Relaxed surfaces of ReNa5Cd4O10 (C2/m)

Miller indices refer to the conventional cell with roughly a = 5.7 Å, b = 16.4 Å, c = 5.7 Å, beta = 109.5°. A slab's termination, or an adsorbate's site, needn't be the most stable one. Unless it was free, the lattice is the bulk crystal's, which may come from another functional.

A (151) slab (20 Cd, 25 Na, 50 O and 5 Re atoms), relaxed in r2SCAN+rVV10:
100
Lattice="9.0059 0 0 2.2548 11.6942 0 0 0 25.0381" pbc="T T F"
O 8.513 2.249 7.642
O 5.033 2.255 7.605
Cd 9.039 9.319 7.642
Na 4.536 4.741 7.73
Na 9.01 4.727 7.742
O 4.607 7.192 7.737
O 2.179 9.269 7.691
O 6.894 9.476 7.714
Na 2.262 11.613 7.749
Na 6.759 11.689 7.745
Na 2.253 2.436 7.783
Cd 2.251 6.963 7.777
O 8.913 7.065 7.81
Cd 6.768 7.239 7.818
Cd 4.504 9.394 7.773
O 6.773 0.412 7.888
O 6.769 4.067 7.887
O 2.28 4.734 7.853
Re 6.765 2.247 8.14
O 4.507 11.663 8.214
O 6.749 2.225 9.925
O 0.387 0.031 10.122
Re 2.256 0.016 10.146
O 4.123 0.057 10.139
O 2.254 1.913 10.09
Cd 2.265 4.766 10.055
Cd 4.493 7.027 10.052
Cd 9.033 7.05 10.098
O 2.33 7.082 10.149
O 6.679 7.123 10.149
Na 2.252 9.37 10.123
Na 6.781 9.421 10.138
Na 9.073 2.384 10.217
O 4.576 4.714 10.205
O 8.951 4.751 10.158
Cd 6.762 4.872 10.229
O 4.517 9.811 10.154
Na 9.01 11.595 10.22
Na 4.445 2.393 10.288
O 9.018 9.368 10.615
O 2.251 0.012 12.034
O 2.217 4.648 12.386
Cd 9.019 4.65 12.402
O 8.953 2.353 12.505
Cd 4.508 4.696 12.472
O 6.814 4.704 12.533
Na 2.264 7.036 12.482
Na 6.755 7.066 12.52
O 9.012 7.467 12.53
O 1.869 9.371 12.521
Na 4.508 9.376 12.519
O 7.147 9.381 12.518
Re 9.011 9.376 12.519
O 9.011 11.284 12.508
Na 2.261 11.685 12.518
Na 4.497 0.022 12.557
Cd 2.254 2.361 12.566
Cd 6.749 2.408 12.636
O 4.544 2.409 12.652
O 4.51 7.046 13.004
O 9.005 9.384 14.424
Cd 9.005 2.186 14.809
O 2.186 2.343 14.834
Na 2.317 4.665 14.75
Na 6.695 4.673 14.821
Na 9.012 7.157 14.818
Cd 6.735 0.008 14.94
O 6.816 2.306 14.88
O 4.507 5.144 14.948
O 2.638 7.001 14.899
Re 4.506 7.041 14.892
O 6.375 7.027 14.916
O 4.5 8.94 14.884
Na 2.236 9.331 14.9
Na 6.764 9.382 14.916
O 2.337 11.628 14.889
O 6.687 11.669 14.889
Cd 2.269 0.031 14.986
Cd 4.496 2.292 14.983
O 9.019 4.832 15.113
O 4.509 7.089 16.825
Re 9.002 4.811 16.899
O 8.995 6.646 17.15
O 4.482 2.324 17.186
O 8.998 2.991 17.151
Cd 2.249 11.513 17.22
O 9.11 11.687 17.228
Cd 4.51 0.094 17.261
Na 2.226 2.317 17.308
Na 6.758 2.33 17.296
Na 4.509 4.621 17.255
Na 2.257 7.063 17.293
Na 6.754 7.138 17.289
O 2.123 9.276 17.324
Cd 4.512 9.358 17.265
O 6.838 9.482 17.347
O 4.41 11.559 17.302
O 1.729 4.802 17.433
O 7.255 4.808 17.396
Cd 8.984 9.433 17.396

A (131) slab (16 Cd, 20 Na, 40 O and 4 Re atoms), relaxed in r2SCAN+rVV10:
80
Lattice="9.0059 0 0 -2.2495 9.6383 0 0 0 25.6089" pbc="T T F"
O 2.391 9.397 7.202
Cd 4.515 9.479 7.232
Cd -0.015 9.198 7.32
O 6.64 9.455 7.263
Na 2.266 7.189 7.857
Na 6.743 7.205 7.892
O 0.007 7.167 8.035
O 4.493 6.758 8.246
O 2.795 4.868 8.261
O 6.192 4.877 8.281
Na 0.069 5.024 8.485
Re 4.491 5.018 8.863
Na 2.246 2.777 9.054
Na 6.77 2.81 9.097
O 4.496 3.194 9.19
Cd 4.497 0.48 9.304
Cd 0.005 0.536 9.389
O 2.296 0.559 9.386
O 6.704 0.614 9.463
O 0.017 2.954 9.503
Cd 0.01 7.902 10.123
O 6.7 7.982 10.191
Cd 4.5 8.117 10.247
O 2.306 7.98 10.279
O 4.49 5.467 10.596
O 0.022 5.247 10.877
Na 6.82 5.7 10.885
Na 2.205 5.738 10.98
Re 0.02 3.386 11.345
O 1.895 3.412 11.356
O 7.155 3.413 11.356
Na 4.456 3.309 11.51
Na 2.275 1.097 11.816
O 0.019 1.555 11.799
Na 6.738 1.155 11.889
O 4.488 1.241 12.423
O -0.049 8.427 12.368
Cd 6.763 8.433 12.385
Cd 2.255 8.52 12.469
O 4.573 8.524 12.505
Cd 0.003 6.237 13.139
O 6.69 6.233 13.104
O 0.019 3.878 13.186
O 2.307 6.331 13.241
Cd 4.5 6.324 13.224
Na 6.775 3.965 13.72
O 4.488 3.564 13.81
Na 2.232 4.022 13.793
Na 0.051 1.81 14.099
O 2.612 1.707 14.253
Re 4.487 1.733 14.264
O 6.358 1.706 14.253
Na 0.052 9.019 14.629
Na 4.444 9.058 14.724
O 2.236 9.511 14.732
O 6.773 9.29 15.013
O -0.048 6.777 15.33
Cd 6.763 6.64 15.361
O 4.563 6.776 15.418
Cd 2.248 6.855 15.486
O 4.49 2.165 16.106
O 6.809 4.505 16.146
O 2.211 4.56 16.223
Cd 4.502 4.583 16.22
Cd 0.01 4.639 16.305
O 0.011 1.925 16.419
Na 6.742 2.309 16.512
Na 2.261 2.342 16.554
Re 0.016 0.101 16.746
Na 4.438 0.095 17.124
O 7.321 0.242 17.328
O 1.712 0.251 17.348
O 6.77 8 17.363
O 2.25 7.591 17.574
Na 4.52 7.553 17.717
Na -0.008 7.568 17.752
O 4.624 5.302 18.346
Cd 2.272 5.559 18.289
Cd 6.748 5.278 18.377
O -0.134 5.36 18.406
